Relaxed structures from a DFT study of Ni substituting for Si at the (011) twin boundary in C54 TiSi2

They can include metastable forms and reference structures, such as a clean host or a free molecule. Learned potentials proposed many of the starting structures, and made any amorphous part.

A bicrystal and its third vector (NiSi127Ti64), relaxed in r2SCAN:
192
Lattice="9.5577 5.9227 0.002 -9.5577 5.9227 -0.0035 0.0069 -0.0032 23.8947" pbc="T T T"
Ti -0.639 1.711 -0.002
Ti -4.142 4.671 -0.002
Ti 0.637 4.671 0
Ti 5.416 4.671 0.003
Ti -5.418 7.633 -0.003
Ti -0.639 7.633 0
Ti 4.139 7.633 -0.001
Ti 0.637 10.594 0
Si -3.002 2.647 1.151
Si 1.78 2.648 1.155
Si -6.558 5.609 1.152
Si -1.779 5.611 1.152
Si 3 5.608 1.154
Si 7.777 5.608 1.156
Si -3.001 8.572 1.154
Si 1.777 8.571 1.154
Si 0.604 0.648 1.992
Si -5.385 3.608 1.989
Si -0.604 3.61 1.991
Si 4.174 3.609 1.994
Si -4.176 6.572 1.993
Si 0.603 6.571 1.994
Si 5.382 6.57 1.992
Si -0.605 9.533 1.993
Ti -1.778 1.572 3.02
Ti -3.003 4.534 3.02
Ti 1.778 4.536 3.029
Ti 6.558 4.534 3.031
Ti -6.558 7.495 3.024
Ti -1.78 7.497 3.027
Ti 2.999 7.494 3.026
Ti 1.776 10.456 3.026
Si 0.591 2.504 3.976
Si -5.371 5.466 3.973
Si -0.592 5.467 3.974
Si 4.189 5.466 3.978
Si -4.191 8.43 3.983
Si 0.585 8.431 3.982
Si 5.367 8.43 3.976
Si -0.588 11.391 3.981
Si -1.787 3.515 5.011
Si 2.99 3.515 5.028
Si -7.774 6.478 5.02
Si -2.994 6.476 5.017
Si 1.786 6.483 5.027
Si 6.566 6.48 5.013
Si -1.787 9.441 5.025
Si 2.987 9.441 5.021
Ti -0.591 1.479 5.97
Ti -4.185 4.438 5.966
Ti 0.6 4.435 5.969
Ti 5.375 4.443 5.983
Ti -5.376 7.397 5.974
Ti -0.6 7.399 5.981
Ti 4.178 7.405 5.971
Ti 0.589 10.36 5.989
Si -2.993 2.404 6.917
Si 1.786 2.391 6.939
Si -1.787 5.346 6.909
Si -6.568 5.359 6.93
Si 2.996 5.352 6.929
Si 7.771 5.378 6.928
Si -2.995 8.324 6.928
Si 1.786 8.321 6.93
Si 0.57 0.446 7.996
Si -5.365 3.411 7.968
Si -0.58 3.412 7.959
Si 4.208 3.401 7.996
Si -4.194 6.376 7.978
Si 0.597 6.376 7.976
Si 5.366 6.389 7.958
Si -0.633 9.35 8.027
Ti -1.778 1.4 8.908
Ti -2.998 4.339 8.912
Ti 1.786 4.343 8.926
Ti 6.546 4.373 8.894
Ti -6.551 7.299 8.93
Ti -1.783 7.251 8.879
Ti 2.997 7.309 8.923
Ti 1.777 10.256 8.918
Si 0.609 2.309 9.959
Si -5.382 5.259 9.957
Si -0.595 5.259 9.956
Si 4.183 5.272 9.951
Si 5.392 8.221 9.959
Si -4.023 8.25 10.038
Si 0.498 8.255 9.981
Si -0.661 11.166 9.958
Si -1.774 3.266 10.794
Si 3.031 3.267 10.787
Si -7.799 6.213 10.781
Si -2.973 6.201 10.798
Si 1.756 6.247 10.79
Si 6.601 6.203 10.785
Ni -1.717 9.184 10.765
Si 2.985 9.183 10.795
Ti -4.143 4.191 11.949
Ti 5.439 4.214 11.943
Ti -5.411 7.155 11.933
Ti 4.144 7.164 11.947
Ti 0.617 10.128 11.949
Ti -0.628 1.246 11.951
Ti 0.647 4.207 11.952
Ti -0.642 7.093 11.992
Si -1.74 9.21 13.003
Si -1.774 3.26 13.103
Si 3.009 3.261 13.097
Si -7.775 6.229 13.096
Si -3.008 6.22 13.107
Si 1.79 6.225 13.106
Si 6.578 6.237 13.095
Si 2.999 9.182 13.1
Si 0.614 2.303 13.944
Si -5.38 5.26 13.938
Si 4.186 5.263 13.939
Si -4.154 8.226 13.925
Si 0.589 8.227 13.943
Si 5.391 8.219 13.942
Si -0.591 5.244 13.964
Si -0.598 11.185 13.951
Ti -1.768 1.379 14.977
Ti -2.993 4.336 14.972
Ti 1.793 4.334 14.978
Ti 6.58 4.332 14.953
Ti -6.548 7.299 14.97
Ti -1.768 7.298 14.965
Ti 3.011 7.302 14.974
Ti 1.789 10.26 14.976
Si 0.602 0.444 15.924
Si -5.357 3.405 15.926
Si -0.578 3.402 15.929
Si 4.207 3.402 15.92
Si -4.178 6.367 15.921
Si 0.603 6.362 15.929
Si 5.383 6.361 15.921
Si -0.58 9.327 15.919
Si -2.982 2.392 16.967
Si 1.8 2.393 16.969
Si -6.553 5.355 16.965
Si -1.775 5.356 16.964
Si 3.004 5.353 16.968
Si 7.78 5.353 16.965
Si -2.976 8.316 16.958
Si 1.798 8.317 16.968
Ti -0.584 1.468 17.92
Ti -4.17 4.433 17.92
Ti 0.61 4.432 17.924
Ti 5.388 4.431 17.922
Ti -5.361 7.395 17.916
Ti -0.585 7.395 17.921
Ti 4.194 7.394 17.92
Ti 0.607 10.356 17.92
Si -1.775 3.512 18.873
Si 3.004 3.51 18.875
Si -7.759 6.473 18.872
Si -2.979 6.475 18.874
Si 1.8 6.473 18.876
Si 6.577 6.471 18.874
Si -1.775 9.435 18.873
Si 3.003 9.434 18.875
Si 0.602 2.5 19.917
Si -5.356 5.461 19.915
Si -0.578 5.462 19.915
Si 4.202 5.461 19.916
Si -4.176 8.423 19.915
Si 0.601 8.424 19.916
Si 5.38 8.423 19.915
Si -0.578 11.384 19.916
Ti -1.766 1.567 20.866
Ti -2.989 4.528 20.867
Ti 1.79 4.528 20.869
Ti 6.569 4.527 20.871
Ti -6.545 7.489 20.865
Ti -1.766 7.49 20.868
Ti 3.013 7.489 20.869
Ti 1.791 10.451 20.869
Si 0.616 0.642 21.903
Si -5.371 3.603 21.9
Si -0.592 3.603 21.901
Si 4.188 3.602 21.901
Si -4.162 6.565 21.902
Si 0.617 6.564 21.902
Si 5.396 6.564 21.903
Si -0.593 9.526 21.903
Si -2.988 2.642 22.738
Si 1.792 2.641 22.741
Si -6.544 5.603 22.739
Si -1.767 5.605 22.738
Si 3.014 5.601 22.741
Si 7.791 5.603 22.744
Si -2.987 8.565 22.741
Si 1.79 8.565 22.74
